Relaxed structures from a DFT study of the gas-phase ligand exchange IrF6 + SiH3N(CH3)2 → Ir(N(CH3)2)F5 + SiH3F

They can include metastable forms and fragments. Learned potentials proposed many of the starting structures.

The products' complex (2 C, 6 F, 9 H, 1 Ir, 1 N and 1 Si atoms, quartet), relaxed in ωB97X-D3(BJ):
20
pbc="F F F"
Ir -1.544 -0.447 0.816
F -1.316 -2.213 1.339
F 1.602 1.269 -0.169
F -3.016 -0.878 -0.267
F -0.058 -0.015 1.897
F -2.69 -0.102 2.261
F -1.692 1.303 0.209
C -0.552 -0.191 -1.998
H -0.163 -0.831 -2.803
H -1.623 0.008 -2.134
H -0.007 0.77 -2.003
N -0.328 -0.814 -0.719
C 0.811 -1.682 -0.559
H 1.597 -1.411 -1.277
H 1.184 -1.614 0.471
H 0.482 -2.722 -0.74
Si 1.774 2.189 1.155
H 2.698 3.283 0.765
H 2.386 1.363 2.217
H 0.458 2.735 1.537

The reactants' complex (2 C, 6 F, 9 H, 1 Ir, 1 N and 1 Si atoms, quartet), relaxed in ωB97X-D3(BJ):
20
pbc="F F F"
Ir -2.057 0.239 1.206
F -0.654 -0.689 2.005
F -0.717 1.383 0.356
F -1.928 -0.972 -0.281
F -2.122 1.406 2.674
F -3.311 -0.874 2.024
F -3.361 1.174 0.318
C 0.408 0.033 -1.982
H -0.668 -0.192 -1.856
H 0.526 1.078 -2.294
H 0.827 -0.66 -2.728
N 1.032 -0.188 -0.703
C 1.145 -1.55 -0.246
H 1.646 -2.157 -1.019
H 1.69 -1.596 0.704
H 0.121 -1.938 -0.1
Si 1.639 1.186 0.338
H 1.364 2.473 -0.314
H 3.091 0.879 0.142
H 1.331 0.967 1.756
